Relaxed crystal structures

Fe2SBr2 (C2/m), relaxed in r2SCAN+rVV10:
{"group": "C2/m", "cell": {"a": 6.428, "b": 3.585, "c": 9.035, "beta": 90.26}, "sites": [["Fe", "4i", 0.3269, 0, 0.8495], ["S", "2a", 0, 0, 0], ["Br", "4i", 0.3385, 0, 0.3204]]}

Fe2SBr2 (F222), relaxed in r2SCAN+rVV10:
{"group": "F222", "cell": {"a": 5.243, "b": 5.641, "c": 16.524}, "sites": [["Fe", "8g", 0, 0, 0.327], ["S", "4c", 0.25, 0.25, 0.25], ["Br", "8h", 0.25, 0.25, 0.5835]]}

Fe2SBr2 (Cmcm), relaxed in r2SCAN+rVV10:
{"group": "Cmcm", "cell": {"a": 16.649, "b": 5.413, "c": 5.47}, "sites": [["Fe", "8e", 0.0834, 0, 0], ["S", "4c", 0, 0.2262, 0.25], ["Br", "8g", 0.1666, 0.7367, 0.25]]}

Mn2SBr2 (Cmcm), relaxed in r2SCAN+rVV10:
{"group": "Cmcm", "cell": {"a": 17.763, "b": 4.786, "c": 6.082}, "sites": [["Mn", "8e", 0.0824, 0, 0], ["S", "4c", 0, 0.2446, 0.25], ["Br", "8g", 0.1667, 0.7313, 0.25]]}

Fe2SBr2 (C2/m), relaxed in r2SCAN+rVV10:
{"group": "C2/m", "cell": {"a": 6.558, "b": 3.673, "c": 18.68, "beta": 91.06}, "sites": [["Fe", "4i", 0.0092, 0, 0.1658], ["Fe", "4i", 0.3251, 0, 0.5421], ["S", "4i", 0.3509, 0, 0.4152], ["Br", "4i", 0.32, 0, 0.7547], ["Br", "4i", 0.3386, 0, 0.0863]]}

Fe2SBr2 (C2/m), relaxed in r2SCAN+rVV10:
{"group": "C2/m", "cell": {"a": 12.492, "b": 3.79, "c": 10.206, "beta": 114.35}, "sites": [["Fe", "4i", 0.1681, 0, 0.9619], ["Fe", "4i", 0.1706, 0.5, 0.3227], ["S", "4i", 0.1675, 0.5, 0.092], ["Br", "4i", 0.9919, 0, 0.7378], ["Br", "4i", 0.3271, 0, 0.4175]]}

Fe2SBr2 (Pnma), relaxed in r2SCAN+rVV10:
{"group": "Pnma", "cell": {"a": 7.754, "b": 5.465, "c": 11.579}, "sites": [["Fe", "8d", 0.1263, 0.0002, 0.0853], ["S", "4c", 0.1117, 0.25, 0.9256], ["Br", "4c", 0.1241, 0.25, 0.2573], ["Br", "4c", 0.617, 0.25, 0.9162]]}

Fe2SBr2 (C2), relaxed in r2SCAN+rVV10:
{"group": "C2", "cell": {"a": 5.5, "b": 16.299, "c": 5.504, "beta": 88.52}, "sites": [["Fe", "2a", 0, 0.918, 0], ["Fe", "2a", 0, 0.4264, 0], ["Fe", "2a", 0, 0.0878, 0], ["Fe", "2b", 0, 0.0788, 0.5], ["S", "4c", 0.2302, 0.0028, 0.2297], ["Br", "4c", 0.258, 0.1683, 0.7337], ["Br", "4c", 0.2652, 0.8364, 0.7444]]}

Fe2SBr2 (Cmc21), relaxed in r2SCAN+rVV10:
{"group": "Cmc2_1", "cell": {"a": 3.849, "b": 19.617, "c": 6.386}, "sites": [["Fe", "4a", 0, 0.2743, 0], ["Fe", "4a", 0, 0.3797, 0.215], ["S", "4a", 0, 0.2712, 0.3561], ["Br", "4a", 0, 0.3902, 0.8455], ["Br", "4a", 0, 0.9387, 0.3651]]}

Fe2SBr2 (P21/m), relaxed in r2SCAN+rVV10:
{"group": "P2_1/m", "cell": {"a": 12.253, "b": 3.79, "c": 29.451, "beta": 92.47}, "sites": [["Fe", "2e", 0.259, 0.25, 0.0868], ["Fe", "2e", 0.5914, 0.25, 0.085], ["Fe", "2e", 0.9262, 0.25, 0.0849], ["Fe", "2e", 0.0916, 0.75, 0.0802], ["Fe", "2e", 0.4251, 0.75, 0.0802], ["Fe", "2e", 0.7581, 0.75, 0.0778], ["S", "2e", 0.0951, 0.25, 0.1243], ["S", "2e", 0.4306, 0.25, 0.1244], ["S", "2e", 0.7626, 0.25, 0.1217], ["S", "2e", 0.2545, 0.75, 0.0425], ["S", "2e", 0.586, 0.75, 0.041], ["S", "2e", 0.9225, 0.75, 0.041], ["Fe", "2e", 0.1253, 0.25, 0.4997], ["Fe", "2e", 0.6245, 0.25, 0.5003], ["Br", "2e", 0.2882, 0.25, 0.4483], ["Br", "2e", 0.7878, 0.25, 0.4489], ["Br", "2e", 0.5382, 0.75, 0.4486], ["Br", "2e", 0.0378, 0.75, 0.4486], ["Fe", "2e", 0.1135, 0.25, 0.2856], ["Fe", "2e", 0.6133, 0.25, 0.2879], ["Fe", "2e", 0.3636, 0.75, 0.285], ["Fe", "2e", 0.8649, 0.75, 0.289], ["Br", "2e", 0.2763, 0.25, 0.2338], ["Br", "2e", 0.7778, 0.25, 0.2384], ["Br", "2e", 0.529, 0.75, 0.235], ["Br", "2e", 0.0245, 0.75, 0.2348], ["Br", "2e", 0.953, 0.25, 0.3392], ["Br", "2e", 0.4489, 0.25, 0.3375], ["Br", "2e", 0.201, 0.75, 0.3367], ["Br", "2e", 0.7, 0.75, 0.3397]]}

Fe2SBr2 (Ibam), relaxed in r2SCAN+rVV10:
{"group": "Ibam", "cell": {"a": 16.546, "b": 10.821, "c": 5.467}, "sites": [["Fe", "4a", 0, 0, 0.25], ["Fe", "4b", 0.5, 0, 0.25], ["Fe", "8f", 0.1671, 0, 0.25], ["S", "8j", 0.0835, 0.1135, 0], ["Br", "8j", 0.2516, 0.8689, 0], ["Br", "8j", 0.4161, 0.132, 0]]}

Fe2SBr2 (Pc), relaxed in r2SCAN+rVV10:
{"group": "Pc", "cell": {"a": 9.392, "b": 3.718, "c": 6.411, "beta": 90.88}, "sites": [["Fe", "2a", 0, 0.1963, 0], ["Fe", "2a", 0.3553, 0.2421, 0.6513], ["S", "2a", 0.2288, 0.2622, 0.9811], ["Br", "2a", 0.5235, 0.244, 0.3204], ["Br", "2a", 0.8607, 0.2823, 0.6615]]}

Mn2SBr2 (P-3m1), relaxed in r2SCAN+rVV10:
{"group": "P-3m1", "cell": {"a": 3.745, "c": 9.238}, "sites": [["Mn", "2d", "1/3", "2/3", 0.1561], ["S", "1a", 0, 0, 0], ["Br", "2d", "1/3", "2/3", 0.6752]]}

Fe2SBr2 (Cmcm), relaxed in r2SCAN+U+rVV10:
{"group": "Cmcm", "cell": {"a": 16.104, "b": 5.449, "c": 5.973}, "sites": [["Fe", "8e", 0.0871, 0, 0], ["S", "4c", 0, 0.2298, 0.25], ["Br", "8g", 0.1671, 0.7288, 0.25]]}

Fe2SBr2 (Cmc21), relaxed in r2SCAN+rVV10:
{"group": "Cmc2_1", "cell": {"a": 17.771, "b": 3.698, "c": 6.35}, "sites": [["Fe", "8b", 0.0691, 0.2394, 0], ["S", "4a", 0, 0.2741, 0.3404], ["Br", "8b", 0.1568, 0.2448, 0.6671]]}

Fe2SBr2 (Pnma), relaxed in r2SCAN+rVV10:
{"group": "Pnma", "cell": {"a": 6.383, "b": 17.543, "c": 3.689}, "sites": [["Fe", "8d", -0.0018, 0.1805, 0.0089], ["S", "4c", 0.3386, 0.25, 0.977], ["Br", "8d", 0.666, 0.0918, 0.0058]]}

Fe2SBr2 (Cm), relaxed in r2SCAN+rVV10:
{"group": "Cm", "cell": {"a": 6.127, "b": 10.65, "c": 9.943, "beta": 107.28}, "sites": [["Fe", "2a", 0, 0, 0], ["Fe", "2a", 0.1527, 0, 0.3157], ["Fe", "4b", 0.0381, 0.3719, 0.3156], ["Fe", "4b", 0.3854, 0.1281, 0.9997], ["S", "2a", 0.6595, 0, 0.1576], ["S", "4b", 0.1707, 0.1625, 0.1578], ["Br", "2a", 0.1578, 0, 0.7943], ["Br", "2a", 0.5093, 0, 0.5212], ["Br", "4b", 0.1912, 0.3327, 0.8629], ["Br", "4b", 0.4757, 0.3327, 0.4525]]}

Fe2SBr2 (Fmm2), relaxed in r2SCAN:
{"group": "Fmm2", "cell": {"a": 10.735, "b": 19.606, "c": 6.189}, "sites": [["Fe", "8c", 0, 0.077, 0], ["Fe", "16e", 0.1272, 0.077, 0.382], ["S", "4a", 0, 0, 0.5768], ["S", "8d", 0.1608, 0, 0.0939], ["Br", "8c", 0, 0.177, 0.2548], ["Br", "16e", 0.1669, 0.1422, 0.7547]]}

Fe2SBr2 (C2), relaxed in r2SCAN:
{"group": "C2", "cell": {"a": 10.731, "b": 6.189, "c": 10.256, "beta": 76.99}, "sites": [["Fe", "4c", 0.3398, 0.3739, 0.1507], ["Fe", "4c", 0.4674, 0.756, 0.1509], ["Fe", "4c", 0.0943, 0.8738, 0.1513], ["S", "2a", 0, 0.6792, 0], ["S", "4c", 0.3391, 0.6621, -0.0002], ["Br", "4c", 0.2732, 0.0012, 0.2787], ["Br", "4c", 0.9246, 0.0011, 0.347], ["Br", "4c", 0.1063, 0.5012, 0.2796]]}

Fe2SBr2 (C2/m), relaxed in r2SCAN:
{"group": "C2/m", "cell": {"a": 6.107, "b": 10.647, "c": 9.904, "beta": 84.89}, "sites": [["Fe", "4i", 0.5685, 0, 0.1552], ["Fe", "8j", 0.1807, 0.1279, 0.1531], ["S", "2a", 0, 0, 0], ["S", "4g", 0, 0.3372, 0], ["Br", "4i", 0.2812, 0, 0.3527], ["Br", "8j", 0.2939, 0.3316, 0.288]]}

Fe2SBr2 (P-1), relaxed in r2SCAN+rVV10:
{"group": "P-1", "cell": {"a": 3.748, "b": 7.691, "c": 31.213, "alpha": 96.63, "beta": 90.17, "gamma": 91.61}, "sites": [["Fe", "2i", 0.2312, 0.0224, 0.2917], ["Fe", "2i", 0.2478, 0.1234, 0.0008], ["Fe", "2i", 0.2483, 0.4478, 0.1233], ["Fe", "2i", 0.2493, 0.6263, 0.0014], ["Fe", "2i", 0.2508, 0.3769, 0.5011], ["Fe", "2i", 0.2509, 0.8751, 0.5012], ["Fe", "2i", 0.2544, 0.7708, 0.792], ["Fe", "2i", 0.2638, 0.1967, 0.6247], ["S", "2i", 0.2512, 0.3941, 0.0409], ["S", "2i", 0.2513, 0.6453, 0.5408], ["S", "2i", 0.2528, 0.1434, 0.5412], ["S", "2i", 0.2542, 0.8936, 0.0409], ["Br", "2i", 0.2214, 0.3313, 0.8783], ["Br", "2i", 0.2265, 0.0508, 0.3767], ["Br", "2i", 0.2423, 0.4656, 0.2076], ["Br", "2i", 0.2434, 0.7398, 0.7076], ["Br", "2i", 0.2464, 0.583, 0.3781], ["Br", "2i", 0.2484, 0.9916, 0.2072], ["Br", "2i", 0.2784, 0.7989, 0.8771], ["Br", "2i", 0.2865, 0.2138, 0.7086]]}

Mn2SBr2 (R3m), relaxed in r2SCAN+rVV10:
{"group": "R3m", "cell": {"a": 3.719, "c": 27.953}, "sites": [["Mn", "3a", 0, 0, 0], ["Mn", "3a", 0, 0, 0.1059], ["S", "3a", 0, 0, 0.3863], ["Br", "3a", 0, 0, 0.6108], ["Br", "3a", 0, 0, 0.8284]]}
